Relaxed surfaces of WFe2O6 (P42/mnm)

Miller indices refer to the conventional cell with roughly a = 4.6 Å, c = 9.0 Å. A slab's termination, or an adsorbate's site, needn't be the most stable one. Unless it was free, the lattice is the bulk crystal's, which may come from another functional.

A (110) slab with H added as an adsorbate (12 Fe, 1 H, 36 O and 6 W atoms, net moment 1 μB), relaxed in r2SCAN+U with the first 15 atoms held:
55
Lattice="6.5499 0 0 0 9.0015 0 0 0 25.1454" pbc="T T F"
O 6.541 0.003 6.022
O 3.269 3.022 6.797
O 3.266 5.985 6.797
W 6.542 0.003 7.723
W 3.268 4.503 7.796
O 1.289 1.456 7.948
O 5.245 1.457 7.94
O 1.279 4.505 7.877
O 5.255 4.502 7.877
O 1.29 7.55 7.94
O 5.246 7.551 7.949
Fe 3.267 1.627 8.247
Fe 6.543 2.993 8.181
Fe 6.543 6.014 8.181
Fe 3.268 7.38 8.248
O 3.268 0.002 9.335
O 3.269 3.142 9.351
O 3.266 5.865 9.351
O 6.542 0.005 9.965
O 6.543 3.059 10.051
O 6.538 5.951 10.053
Fe 6.541 1.412 11.237
Fe 6.546 7.602 11.233
W 3.267 0.001 11.349
O 2.003 1.421 11.316
O 4.533 1.42 11.319
Fe 3.267 3.045 11.329
O 1.891 4.504 11.309
O 4.642 4.502 11.31
Fe 3.272 5.958 11.331
O 2.003 7.581 11.314
O 4.535 7.584 11.323
W 6.544 4.507 11.373
O 6.548 3.059 12.57
O 6.53 5.941 12.578
O 0.002 0.006 12.73
O 3.256 3.145 13.281
O 3.265 5.855 13.285
O 3.261 8.997 13.291
Fe 3.249 1.636 14.409
Fe 3.245 7.353 14.418
Fe 6.535 2.99 14.485
Fe 6.536 6.027 14.499
W 6.513 8.98 14.645
O 1.281 1.514 14.709
O 5.222 1.516 14.668
O 1.303 7.465 14.67
O 5.204 7.484 14.718
O 1.273 4.496 14.764
W 3.263 4.491 14.848
O 5.24 4.493 14.763
O 3.263 3.022 15.866
O 3.251 5.955 15.868
O 6.543 8.983 16.549
H 0.397 0.624 17.135

A (110) slab with H added as an adsorbate (12 Fe, 1 H, 36 O and 6 W atoms, net moment 1 μB), relaxed in r2SCAN+U with the first 15 atoms held:
55
Lattice="6.5499 0 0 0 9.0015 0 0 0 25.1454" pbc="T T F"
O 6.541 0.003 6.022
O 3.269 3.022 6.797
O 3.266 5.985 6.797
W 6.542 0.003 7.723
W 3.268 4.503 7.796
O 1.289 1.456 7.948
O 5.245 1.457 7.94
O 1.279 4.505 7.877
O 5.255 4.502 7.877
O 1.29 7.55 7.94
O 5.246 7.551 7.949
Fe 3.267 1.627 8.247
Fe 6.543 2.993 8.181
Fe 6.543 6.014 8.181
Fe 3.268 7.38 8.248
O 3.264 0.002 9.327
O 3.268 3.142 9.348
O 3.261 5.865 9.353
O 6.543 0.005 9.95
O 6.546 3.073 10.06
O 6.541 5.939 10.054
W 3.268 0.005 11.296
O 2.011 1.427 11.317
O 4.522 1.426 11.305
Fe 6.54 1.362 11.321
Fe 3.264 3.044 11.308
O 1.899 4.501 11.338
O 4.631 4.506 11.326
W 6.538 4.517 11.335
Fe 3.262 5.962 11.334
O 2.011 7.582 11.327
O 4.519 7.578 11.318
Fe 6.541 7.66 11.328
O 6.537 3.08 12.599
O 6.53 5.941 12.581
O 6.528 0.011 12.695
O 3.275 0.011 13.288
O 3.293 3.105 13.29
O 3.261 5.866 13.329
Fe 3.272 1.603 14.384
Fe 3.259 7.414 14.361
Fe 6.543 3.018 14.479
Fe 0.006 6.002 14.484
O 1.278 1.464 14.695
O 5.25 1.471 14.727
O 1.298 7.576 14.692
O 5.226 7.573 14.731
W 3.27 4.434 14.814
O 1.258 4.537 14.8
O 5.274 4.547 14.828
W 6.542 0.012 14.93
O 3.239 2.999 15.855
O 3.274 6.092 15.975
H 4.091 6.219 16.477
O 0.003 8.995 16.636

A (110) slab with H added as an adsorbate (12 Fe, 1 H, 36 O and 6 W atoms, net moment 1 μB), relaxed in r2SCAN+U with the first 15 atoms held:
55
Lattice="6.5499 0 0 0 9.0015 0 0 0 25.1454" pbc="T T F"
O 6.541 0.003 6.022
O 3.269 3.022 6.797
O 3.266 5.985 6.797
W 6.542 0.003 7.723
W 3.268 4.503 7.796
O 1.289 1.456 7.948
O 5.245 1.457 7.94
O 1.279 4.505 7.877
O 5.255 4.502 7.877
O 1.29 7.55 7.94
O 5.246 7.551 7.949
Fe 3.267 1.627 8.247
Fe 6.543 2.993 8.181
Fe 6.543 6.014 8.181
Fe 3.268 7.38 8.248
O 3.265 0.002 9.321
O 3.27 3.148 9.342
O 3.264 5.86 9.353
O 6.544 0.002 9.956
O 6.548 3.07 10.062
O 6.541 5.938 10.06
W 3.263 0.007 11.343
O 2.008 1.443 11.294
O 4.527 1.436 11.292
Fe 6.54 1.354 11.324
Fe 3.273 3.038 11.282
O 1.897 4.496 11.33
O 4.64 4.499 11.317
W 6.545 4.503 11.318
Fe 3.273 5.971 11.323
O 2.012 7.576 11.32
O 4.522 7.579 11.322
Fe 6.543 7.657 11.324
O 6.538 3.089 12.616
O 6.532 5.943 12.587
O 6.539 0.007 12.705
O 3.252 0.056 13.26
O 3.288 3.138 13.295
O 3.275 5.758 13.316
Fe 3.256 1.598 14.41
Fe 6.493 2.99 14.487
Fe 6.513 6.038 14.453
Fe 3.252 7.434 14.466
O 1.267 1.478 14.703
O 5.233 1.459 14.702
W 3.225 4.476 14.736
O 1.262 7.55 14.731
O 5.248 7.551 14.734
O 1.305 4.546 14.814
O 5.254 4.53 14.841
W 6.544 8.994 14.934
O 3.272 2.999 15.782
O 3.27 5.921 16.067
O 6.528 0.033 16.639
H 3.972 6.004 16.719

A (110) slab with H added as an adsorbate (12 Fe, 1 H, 36 O and 6 W atoms, net moment 1 μB), relaxed in r2SCAN+U with the first 15 atoms held:
55
Lattice="6.5499 0 0 0 9.0015 0 0 0 25.1454" pbc="T T F"
O 6.541 0.003 6.022
O 3.269 3.022 6.797
O 3.266 5.985 6.797
W 6.542 0.003 7.723
W 3.268 4.503 7.796
O 1.289 1.456 7.948
O 5.245 1.457 7.94
O 1.279 4.505 7.877
O 5.255 4.502 7.877
O 1.29 7.55 7.94
O 5.246 7.551 7.949
Fe 3.267 1.627 8.247
Fe 6.543 2.993 8.181
Fe 6.543 6.014 8.181
Fe 3.268 7.38 8.248
O 3.267 3.149 9.344
O 3.265 9.001 9.322
O 3.263 5.865 9.352
O 6.546 8.998 9.982
O 0.004 3.058 10.058
O 0 5.954 10.056
W 3.271 0.017 11.334
O 1.997 1.424 11.293
O 4.537 1.433 11.271
Fe 6.536 1.357 11.322
Fe 3.266 3.046 11.326
O 1.892 4.51 11.311
O 4.657 4.506 11.288
W 6.545 4.5 11.298
Fe 3.275 5.968 11.335
O 2.012 7.588 11.35
O 4.525 7.578 11.326
Fe 6.543 7.638 11.323
O 0.013 3.075 12.588
O 6.53 5.951 12.578
O 6.508 8.989 12.766
O 3.324 3.132 13.242
O 3.299 0.11 13.262
O 3.303 5.777 13.299
Fe 3.178 7.464 14.344
Fe 3.405 1.698 14.385
Fe 0.071 5.988 14.433
Fe 0.015 3.078 14.458
O 1.394 1.504 14.742
O 5.342 1.515 14.684
O 1.223 7.552 14.674
O 1.319 4.523 14.771
O 5.317 4.551 14.785
W 0.157 0.141 14.872
W 3.316 4.609 14.852
O 5.204 7.513 14.909
O 3.342 3.057 15.79
H 5.033 7.371 15.856
O 3.3 5.943 15.99
O 6.534 0.002 16.571

A (110) slab with H added as an adsorbate (12 Fe, 1 H, 36 O and 6 W atoms, net moment 1 μB), relaxed in r2SCAN+U with the first 15 atoms held:
55
Lattice="6.5499 0 0 0 9.0015 0 0 0 25.1454" pbc="T T F"
O 6.541 0.003 6.022
O 3.269 3.022 6.797
O 3.266 5.985 6.797
W 6.542 0.003 7.723
W 3.268 4.503 7.796
O 1.289 1.456 7.948
O 5.245 1.457 7.94
O 1.279 4.505 7.877
O 5.255 4.502 7.877
O 1.29 7.55 7.94
O 5.246 7.551 7.949
Fe 3.267 1.627 8.247
Fe 6.543 2.993 8.181
Fe 6.543 6.014 8.181
Fe 3.268 7.38 8.248
O 3.262 0.006 9.341
O 3.26 5.866 9.346
O 3.265 3.14 9.352
O 0.003 0.004 9.972
O 0.007 5.944 10.049
O 0.007 3.05 10.052
W 3.283 0.005 11.326
Fe 6.542 1.342 11.344
O 4.531 1.432 11.319
Fe 3.265 3.048 11.333
O 1.901 4.504 11.318
O 4.647 4.501 11.285
W 6.542 4.484 11.313
Fe 3.273 5.96 11.312
O 4.527 7.578 11.296
Fe 6.549 7.63 11.309
O 2.011 1.42 11.358
O 2.016 7.591 11.352
O 0.008 3.078 12.577
O 6.521 5.94 12.561
O 6.495 8.962 12.744
O 3.335 0.005 13.316
O 3.34 3.172 13.297
O 3.31 5.863 13.264
Fe 3.164 7.368 14.34
Fe 3.364 1.651 14.413
Fe 0.128 5.968 14.425
Fe 0.077 3.018 14.477
O 1.392 1.563 14.705
O 5.312 1.604 14.72
O 1.352 4.507 14.736
O 1.299 7.463 14.652
W 3.37 4.506 14.849
O 5.312 4.54 14.787
W 0.085 0.094 14.882
O 5.189 7.45 14.909
O 3.284 5.997 15.844
O 3.328 3.064 15.881
H 5.069 7.298 15.861
O 0.009 8.932 16.58

A (110) slab with H added as an adsorbate (12 Fe, 1 H, 36 O and 6 W atoms, net moment 1 μB), relaxed in r2SCAN+U with the first 15 atoms held:
55
Lattice="6.5499 0 0 0 9.0015 0 0 0 25.1454" pbc="T T F"
O 6.541 0.003 6.022
O 3.269 3.022 6.797
O 3.266 5.985 6.797
W 6.542 0.003 7.723
W 3.268 4.503 7.796
O 1.289 1.456 7.948
O 5.245 1.457 7.94
O 1.279 4.505 7.877
O 5.255 4.502 7.877
O 1.29 7.55 7.94
O 5.246 7.551 7.949
Fe 3.267 1.627 8.247
Fe 6.543 2.993 8.181
Fe 6.543 6.014 8.181
Fe 3.268 7.38 8.248
O 3.26 0.001 9.337
O 3.266 3.142 9.349
O 3.261 5.864 9.352
O 0.001 0.002 9.951
O 0.008 5.947 10.049
O 0.015 3.073 10.054
W 3.273 0.003 11.328
O 2.018 1.435 11.337
O 4.528 1.426 11.306
Fe 6.545 1.36 11.312
Fe 3.271 3.043 11.306
O 4.638 4.5 11.292
W 6.539 4.533 11.325
Fe 3.274 5.959 11.319
O 2.019 7.57 11.348
O 4.527 7.577 11.319
Fe 0 7.664 11.33
O 1.902 4.499 11.356
O 6.511 3.076 12.578
O 6.504 5.934 12.572
O 0.001 0.007 12.702
O 3.29 0.014 13.295
O 3.342 3.16 13.31
O 3.326 5.824 13.319
Fe 3.316 1.613 14.404
Fe 6.543 2.88 14.42
Fe 3.316 7.376 14.404
Fe 6.541 6.114 14.476
O 1.314 1.478 14.677
O 5.267 1.46 14.731
O 1.407 7.65 14.741
O 1.222 4.444 14.766
W 3.057 4.475 14.822
O 5.19 7.676 14.774
O 5.285 4.441 15.047
W 0.046 8.956 14.952
O 3.251 3.016 15.851
O 3.254 5.925 15.851
H 5.313 4.419 16.013
O 0.066 0.033 16.653

A (110) slab with H added as an adsorbate (12 Fe, 1 H, 36 O and 6 W atoms, net moment 1 μB), relaxed in r2SCAN+U with the first 15 atoms held:
55
Lattice="6.5499 0 0 0 9.0015 0 0 0 25.1454" pbc="T T F"
O 6.541 0.003 6.022
O 3.269 3.022 6.797
O 3.266 5.985 6.797
W 6.542 0.003 7.723
W 3.268 4.503 7.796
O 1.289 1.456 7.948
O 5.245 1.457 7.94
O 1.279 4.505 7.877
O 5.255 4.502 7.877
O 1.29 7.55 7.94
O 5.246 7.551 7.949
Fe 3.267 1.627 8.247
Fe 6.543 2.993 8.181
Fe 6.543 6.014 8.181
Fe 3.268 7.38 8.248
O 3.272 3.15 9.346
O 3.268 9.001 9.317
O 3.265 5.864 9.356
O 6.542 8.998 9.97
O 6.544 3.062 10.058
O 6.537 5.952 10.057
Fe 6.544 1.408 11.227
Fe 6.545 7.598 11.237
O 1.994 1.428 11.275
O 4.545 1.42 11.281
Fe 3.267 3.043 11.323
O 1.881 4.504 11.308
O 4.65 4.511 11.309
O 2.002 7.581 11.323
O 4.532 7.584 11.336
W 3.267 0.011 11.364
W 6.54 4.505 11.355
Fe 3.265 5.969 11.351
O 6.535 3.068 12.595
O 6.544 5.955 12.585
O 0.002 0.002 12.746
O 3.268 3.12 13.239
O 3.252 0.086 13.255
O 3.263 5.794 13.313
Fe 3.199 1.69 14.392
Fe 0.039 3.04 14.49
Fe 0.019 6.019 14.472
Fe 3.21 7.451 14.485
W 6.452 0.018 14.659
O 5.228 1.445 14.715
O 1.246 1.482 14.658
O 5.237 7.572 14.665
O 1.271 4.534 14.772
O 5.278 4.527 14.789
W 3.306 4.607 14.849
O 1.23 7.578 14.757
O 3.259 3.044 15.782
O 3.258 5.915 16.017
O 6.528 0.07 16.578
H 0.499 8.453 17.096

A (110) slab with H added as an adsorbate (12 Fe, 1 H, 36 O and 6 W atoms, net moment 1 μB), relaxed in r2SCAN+U with the first 15 atoms held:
55
Lattice="6.5499 0 0 0 9.0015 0 0 0 25.1454" pbc="T T F"
O 6.541 0.003 6.022
O 3.269 3.022 6.797
O 3.266 5.985 6.797
W 6.542 0.003 7.723
W 3.268 4.503 7.796
O 1.289 1.456 7.948
O 5.245 1.457 7.94
O 1.279 4.505 7.877
O 5.255 4.502 7.877
O 1.29 7.55 7.94
O 5.246 7.551 7.949
Fe 3.267 1.627 8.247
Fe 6.543 2.993 8.181
Fe 6.543 6.014 8.181
Fe 3.268 7.38 8.248
O 3.268 0.007 9.321
O 3.264 5.858 9.346
O 3.272 3.143 9.356
O 6.544 0.009 9.968
O 6.545 3.052 10.06
O 6.54 5.942 10.053
Fe 6.545 1.398 11.245
Fe 6.545 7.595 11.23
O 2.004 1.429 11.333
O 4.537 1.423 11.333
Fe 3.27 3.043 11.349
O 1.885 4.496 11.311
O 4.649 4.505 11.31
Fe 3.267 5.966 11.321
O 1.998 7.578 11.279
O 4.539 7.578 11.286
W 6.542 4.497 11.355
W 3.268 8.997 11.358
O 6.536 3.063 12.596
O 6.545 5.946 12.577
O 6.547 8.979 12.736
O 3.276 3.211 13.315
O 3.259 5.888 13.254
O 3.261 8.949 13.257
Fe 3.248 1.603 14.428
Fe 3.247 7.349 14.394
Fe 0.028 3.039 14.488
Fe 0.002 6.028 14.469
W 6.504 0.048 14.662
O 5.269 1.434 14.737
O 1.232 1.46 14.653
O 1.278 7.559 14.708
O 5.245 7.553 14.652
O 1.271 4.526 14.776
W 3.289 4.464 14.848
O 5.275 4.513 14.784
O 3.267 5.998 15.815
O 3.259 3.092 15.942
O 0.009 8.963 16.58
H 0.459 8.269 17.064

A (110) slab with H added as an adsorbate (12 Fe, 1 H, 36 O and 6 W atoms, net moment 1 μB), relaxed in r2SCAN+U with the first 15 atoms held:
55
Lattice="6.5499 0 0 0 9.0015 0 0 0 25.1454" pbc="T T F"
O 6.541 0.003 6.022
O 3.269 3.022 6.797
O 3.266 5.985 6.797
W 6.542 0.003 7.723
W 3.268 4.503 7.796
O 1.289 1.456 7.948
O 5.245 1.457 7.94
O 1.279 4.505 7.877
O 5.255 4.502 7.877
O 1.29 7.55 7.94
O 5.246 7.551 7.949
Fe 3.267 1.627 8.247
Fe 6.543 2.993 8.181
Fe 6.543 6.014 8.181
Fe 3.268 7.38 8.248
O 3.266 0 9.336
O 3.273 3.139 9.349
O 3.267 5.867 9.353
O 6.54 0.008 9.967
O 6.541 3.062 10.047
O 6.535 5.96 10.053
Fe 6.538 1.449 11.202
Fe 6.541 7.612 11.238
W 3.256 0.003 11.332
O 2.002 1.425 11.307
O 4.53 1.41 11.328
Fe 3.271 3.049 11.316
O 1.896 4.5 11.313
O 4.639 4.501 11.32
Fe 3.274 5.953 11.332
O 2 7.576 11.316
O 4.532 7.587 11.339
W 6.545 4.557 11.411
O 6.548 3.051 12.562
O 6.539 5.937 12.595
O 0.006 0.012 12.74
O 3.216 0.001 13.286
O 3.266 3.128 13.281
O 3.261 5.857 13.296
Fe 3.205 1.621 14.39
Fe 3.163 7.358 14.403
Fe 6.542 3.004 14.46
O 5.221 1.478 14.623
W 6.441 8.985 14.643
O 1.249 1.468 14.702
Fe 6.533 5.977 14.651
O 1.247 7.601 14.699
O 5.108 7.723 14.747
O 1.334 4.403 14.778
O 5.239 4.447 14.794
W 3.259 4.461 14.857
O 3.24 5.967 15.841
O 3.289 2.967 15.857
O 6.517 0.056 16.568
H 0.667 0.519 17.035

A (110) slab with H added as an adsorbate (12 Fe, 1 H, 36 O and 6 W atoms, net moment 1 μB), relaxed in r2SCAN+U with the first 15 atoms held:
55
Lattice="6.5499 0 0 0 9.0015 0 0 0 25.1454" pbc="T T F"
O 6.541 0.003 6.022
O 3.269 3.022 6.797
O 3.266 5.985 6.797
W 6.542 0.003 7.723
W 3.268 4.503 7.796
O 1.289 1.456 7.948
O 5.245 1.457 7.94
O 1.279 4.505 7.877
O 5.255 4.502 7.877
O 1.29 7.55 7.94
O 5.246 7.551 7.949
Fe 3.267 1.627 8.247
Fe 6.543 2.993 8.181
Fe 6.543 6.014 8.181
Fe 3.268 7.38 8.248
O 3.263 0.008 9.332
O 3.269 3.138 9.346
O 3.264 5.864 9.348
O 6.543 0.006 9.952
O 6.548 3.058 10.059
O 6.544 5.933 10.058
Fe 6.539 1.338 11.344
O 2.012 1.438 11.341
O 4.517 1.434 11.336
Fe 3.262 3.049 11.279
O 1.908 4.5 11.339
O 4.625 4.5 11.322
Fe 3.266 5.958 11.314
O 2.013 7.581 11.317
O 4.517 7.585 11.312
Fe 6.543 7.62 11.291
W 3.266 9 11.293
W 6.536 4.448 11.369
O 6.545 3.109 12.623
O 6.528 5.943 12.579
O 6.528 8.981 12.694
O 3.296 3.164 13.327
O 3.296 5.866 13.311
O 3.249 8.983 13.287
Fe 3.224 1.564 14.393
Fe 6.546 6.063 14.44
Fe 3.239 7.398 14.36
Fe 6.519 3.036 14.646
O 5.133 1.337 14.73
O 1.291 1.425 14.694
O 5.23 7.529 14.727
O 1.28 7.552 14.688
W 3.264 4.422 14.777
O 1.397 4.662 14.835
W 6.507 0.04 14.916
O 5.226 4.607 14.92
O 3.258 3.005 15.847
O 3.274 6.069 15.972
H 4.114 6.182 16.434
O 0.007 9 16.622

A (110) slab with H added as an adsorbate (12 Fe, 1 H, 36 O and 6 W atoms, net moment 1 μB), relaxed in r2SCAN+U with the first 15 atoms held:
55
Lattice="6.5499 0 0 0 9.0015 0 0 0 25.1454" pbc="T T F"
O 6.541 0.003 6.022
O 3.269 3.022 6.797
O 3.266 5.985 6.797
W 6.542 0.003 7.723
W 3.268 4.503 7.796
O 1.289 1.456 7.948
O 5.245 1.457 7.94
O 1.279 4.505 7.877
O 5.255 4.502 7.877
O 1.29 7.55 7.94
O 5.246 7.551 7.949
Fe 3.267 1.627 8.247
Fe 6.543 2.993 8.181
Fe 6.543 6.014 8.181
Fe 3.268 7.38 8.248
O 3.265 0.004 9.327
O 3.269 3.14 9.342
O 3.263 5.863 9.353
O 6.545 0.011 9.953
O 6.548 3.075 10.063
O 6.545 5.938 10.052
W 3.27 0.003 11.294
O 2.016 1.434 11.32
O 4.523 1.433 11.31
Fe 6.542 1.37 11.324
Fe 3.269 3.04 11.272
O 1.908 4.49 11.34
O 4.63 4.494 11.328
Fe 3.268 5.955 11.332
O 2.015 7.581 11.327
O 4.521 7.579 11.318
Fe 6.545 7.661 11.324
W 6.543 4.53 11.358
O 6.544 3.093 12.616
O 6.533 5.945 12.577
O 6.536 0.006 12.699
O 3.277 0.01 13.274
O 3.297 3.12 13.315
O 3.275 5.83 13.325
Fe 3.27 1.54 14.416
Fe 3.266 7.387 14.351
Fe 6.532 2.998 14.501
Fe 0.001 6.054 14.516
O 1.282 1.492 14.694
O 5.257 1.488 14.707
O 1.382 7.671 14.738
W 3.265 4.35 14.782
O 5.154 7.664 14.773
O 1.366 4.486 14.852
O 5.214 4.471 14.884
W 0.001 8.974 14.94
O 3.278 2.939 15.863
O 3.281 5.995 15.952
H 4.106 6.13 16.434
O 0.003 0.03 16.644

A (110) slab with H added as an adsorbate (12 Fe, 1 H, 36 O and 6 W atoms, net moment 1 μB), relaxed in r2SCAN+U with the first 15 atoms held:
55
Lattice="6.5499 0 0 0 9.0015 0 0 0 25.1454" pbc="T T F"
O 6.541 0.003 6.022
O 3.269 3.022 6.797
O 3.266 5.985 6.797
W 6.542 0.003 7.723
W 3.268 4.503 7.796
O 1.289 1.456 7.948
O 5.245 1.457 7.94
O 1.279 4.505 7.877
O 5.255 4.502 7.877
O 1.29 7.55 7.94
O 5.246 7.551 7.949
Fe 3.267 1.627 8.247
Fe 6.543 2.993 8.181
Fe 6.543 6.014 8.181
Fe 3.268 7.38 8.248
O 3.266 0.006 9.332
O 3.27 3.141 9.343
O 3.263 5.863 9.35
O 6.545 0.009 9.953
O 6.548 3.068 10.061
O 6.544 5.936 10.055
W 3.271 0.001 11.311
O 2.015 1.435 11.328
O 4.524 1.434 11.319
Fe 6.543 1.355 11.336
Fe 3.269 3.041 11.279
O 1.905 4.491 11.329
O 4.632 4.497 11.318
W 6.542 4.503 11.342
Fe 3.266 5.958 11.325
O 2.014 7.582 11.321
O 4.522 7.58 11.315
Fe 6.546 7.653 11.317
O 6.544 3.095 12.614
O 6.535 5.937 12.578
O 6.535 8.997 12.699
O 3.274 0.001 13.288
O 3.298 3.15 13.313
O 3.271 5.839 13.304
Fe 3.264 1.566 14.422
Fe 3.257 7.38 14.359
Fe 6.526 2.988 14.511
Fe 6.542 6.099 14.469
O 1.304 1.543 14.71
O 5.228 1.536 14.722
O 1.342 7.487 14.691
O 5.181 7.481 14.736
W 3.256 4.391 14.765
O 1.342 4.548 14.814
O 5.236 4.538 14.841
W 6.543 8.998 14.932
O 3.278 3.01 15.868
O 3.278 5.997 15.969
H 4.108 6.142 16.439
O 0.002 8.979 16.632

A (110) slab with H added as an adsorbate (12 Fe, 1 H, 36 O and 6 W atoms, net moment 1 μB), relaxed in r2SCAN+U with the first 15 atoms held:
55
Lattice="6.5499 0 0 0 9.0015 0 0 0 25.1454" pbc="T T F"
O 6.541 0.003 6.022
O 3.269 3.022 6.797
O 3.266 5.985 6.797
W 6.542 0.003 7.723
W 3.268 4.503 7.796
O 1.289 1.456 7.948
O 5.245 1.457 7.94
O 1.279 4.505 7.877
O 5.255 4.502 7.877
O 1.29 7.55 7.94
O 5.246 7.551 7.949
Fe 3.267 1.627 8.247
Fe 6.543 2.993 8.181
Fe 6.543 6.014 8.181
Fe 3.268 7.38 8.248
O 3.265 0.009 9.345
O 3.27 3.137 9.339
O 3.263 5.858 9.334
O 6.546 0.025 9.979
O 6.549 3.05 10.06
O 6.546 5.944 10.073
Fe 3.267 3.041 11.276
W 6.543 4.5 11.315
Fe 3.267 5.943 11.329
Fe 6.548 7.677 11.349
W 3.272 8.986 11.281
Fe 6.544 1.378 11.354
O 2.024 1.454 11.377
O 4.518 1.452 11.372
O 1.864 4.41 11.37
O 4.675 4.412 11.358
O 1.974 7.67 11.389
O 4.565 7.666 11.373
O 6.537 5.947 12.606
O 6.545 3.075 12.661
O 6.538 0.03 12.77
O 3.274 0.007 13.364
O 3.296 3.163 13.363
O 3.269 5.831 13.372
Fe 3.272 1.561 14.423
Fe 3.267 7.398 14.365
Fe 6.517 3 14.501
Fe 6.536 6.035 14.455
O 1.295 1.483 14.746
O 1.296 7.547 14.724
O 5.24 1.476 14.757
W 3.249 4.404 14.787
O 5.238 7.54 14.753
W 0.006 0.009 14.913
O 1.323 4.547 14.859
O 5.243 4.541 14.892
O 3.279 3.007 15.888
O 3.266 6.045 15.984
H 4.05 6.145 16.538
O 6.548 8.992 16.624

A (110) slab with H added as an adsorbate (12 Fe, 1 H, 36 O and 6 W atoms, net moment 1 μB), relaxed in r2SCAN+U with the first 15 atoms held:
55
Lattice="6.5499 0 0 0 9.0015 0 0 0 25.1454" pbc="T T F"
O 6.541 0.003 6.022
O 3.269 3.022 6.797
O 3.266 5.985 6.797
W 6.542 0.003 7.723
W 3.268 4.503 7.796
O 1.289 1.456 7.948
O 5.245 1.457 7.94
O 1.279 4.505 7.877
O 5.255 4.502 7.877
O 1.29 7.55 7.94
O 5.246 7.551 7.949
Fe 3.267 1.627 8.247
Fe 6.543 2.993 8.181
Fe 6.543 6.014 8.181
Fe 3.268 7.38 8.248
O 3.266 0.009 9.316
O 3.269 3.145 9.348
O 3.262 5.853 9.35
O 6.542 0.012 9.956
O 6.546 3.07 10.064
O 6.54 5.927 10.059
O 2.012 1.435 11.327
O 4.521 1.432 11.316
Fe 6.541 1.351 11.336
Fe 3.267 3.026 11.28
O 1.896 4.49 11.343
O 4.636 4.498 11.335
W 6.539 4.5 11.318
Fe 3.263 5.964 11.33
O 2.004 7.575 11.28
O 4.525 7.573 11.281
Fe 6.543 7.658 11.318
W 3.267 8.994 11.339
O 6.538 3.082 12.615
O 6.537 5.95 12.583
O 6.536 0 12.709
O 3.295 3.186 13.322
O 3.262 5.887 13.304
O 3.269 8.94 13.252
Fe 6.537 6.043 14.444
Fe 3.27 7.384 14.372
Fe 3.267 1.512 14.522
Fe 6.512 3.002 14.484
O 1.267 1.478 14.733
O 5.262 1.472 14.747
O 1.29 7.56 14.707
O 5.241 7.557 14.732
W 3.242 4.333 14.754
O 1.31 4.534 14.788
O 5.246 4.542 14.818
W 0.005 0.026 14.946
O 3.254 6.032 15.917
O 3.286 3.129 16.016
H 4.002 6.098 16.521
O 0.003 8.979 16.65

A (110) slab with H added as an adsorbate (12 Fe, 1 H, 36 O and 6 W atoms, net moment 1 μB), relaxed in r2SCAN+U with the first 15 atoms held:
55
Lattice="6.5499 0 0 0 9.0015 0 0 0 25.1454" pbc="T T F"
O 6.541 0.003 6.022
O 3.269 3.022 6.797
O 3.266 5.985 6.797
W 6.542 0.003 7.723
W 3.268 4.503 7.796
O 1.289 1.456 7.948
O 5.245 1.457 7.94
O 1.279 4.505 7.877
O 5.255 4.502 7.877
O 1.29 7.55 7.94
O 5.246 7.551 7.949
Fe 3.267 1.627 8.247
Fe 6.543 2.993 8.181
Fe 6.543 6.014 8.181
Fe 3.268 7.38 8.248
O 3.267 0.006 9.337
O 3.266 5.868 9.349
O 3.273 3.14 9.353
O 6.537 5.945 10.046
O 6.539 8.999 9.966
O 6.541 3.045 10.052
Fe 6.541 1.393 11.238
Fe 6.543 7.559 11.203
W 3.261 0.003 11.332
O 2 1.431 11.319
O 4.533 1.419 11.335
Fe 3.266 3.054 11.331
O 1.894 4.504 11.313
O 4.636 4.508 11.318
Fe 3.265 5.958 11.317
O 2.002 7.584 11.308
O 4.529 7.594 11.328
W 6.539 4.449 11.41
O 6.542 3.068 12.593
O 6.541 5.953 12.562
O 0.003 8.991 12.738
O 3.223 0.008 13.289
O 3.267 3.152 13.295
O 3.266 5.882 13.281
Fe 3.175 1.652 14.403
Fe 3.224 7.388 14.392
Fe 6.532 6.01 14.459
W 6.462 0.029 14.646
Fe 6.525 3.034 14.649
O 5.227 7.533 14.623
O 1.252 1.418 14.683
O 1.255 7.547 14.708
O 5.12 1.286 14.76
O 1.336 4.612 14.773
O 5.24 4.561 14.792
W 3.252 4.549 14.858
O 3.249 3.042 15.84
O 3.285 6.04 15.86
O 6.539 8.953 16.57
H 0.626 8.401 17.029

A (110) slab (12 Fe, 36 O and 6 W atoms), relaxed in r2SCAN+U with the first 15 atoms held:
54
Lattice="6.5499 0 0 0 9.0015 0 0 0 25.1454" pbc="T T F"
O 6.541 0.003 6.022
O 3.269 3.022 6.797
O 3.266 5.985 6.797
W 6.542 0.003 7.723
W 3.268 4.503 7.796
O 1.289 1.456 7.948
O 5.245 1.457 7.94
O 1.279 4.505 7.877
O 5.255 4.502 7.877
O 1.29 7.55 7.94
O 5.246 7.551 7.949
Fe 3.267 1.627 8.247
Fe 6.543 2.993 8.181
Fe 6.543 6.014 8.181
Fe 3.268 7.38 8.248
O 3.267 0.003 9.335
O 3.27 3.143 9.35
O 3.265 5.864 9.349
O 6.543 0.002 9.948
O 6.546 3.068 10.056
O 6.539 5.94 10.056
W 3.267 0.003 11.32
O 2.012 1.428 11.321
O 4.523 1.426 11.321
Fe 6.541 1.351 11.321
Fe 3.268 3.044 11.32
O 1.896 4.503 11.319
O 4.639 4.505 11.319
W 6.543 4.502 11.32
Fe 3.269 5.963 11.32
O 2.012 7.58 11.321
O 4.523 7.581 11.32
Fe 6.543 7.652 11.319
O 6.545 3.07 12.585
O 6.538 5.938 12.585
O 6.542 0.001 12.691
O 3.267 0.004 13.306
O 3.27 3.144 13.291
O 3.266 5.863 13.291
Fe 3.265 1.628 14.393
Fe 3.266 7.38 14.392
Fe 6.542 2.994 14.461
Fe 6.541 6.014 14.459
O 1.288 1.458 14.69
O 5.245 1.458 14.7
O 1.289 7.549 14.698
O 5.245 7.552 14.692
O 1.28 4.505 14.764
W 3.267 4.504 14.844
O 5.256 4.503 14.766
W 6.54 0.003 14.917
O 3.27 3.022 15.842
O 3.265 5.986 15.842
O 6.546 0.003 16.618
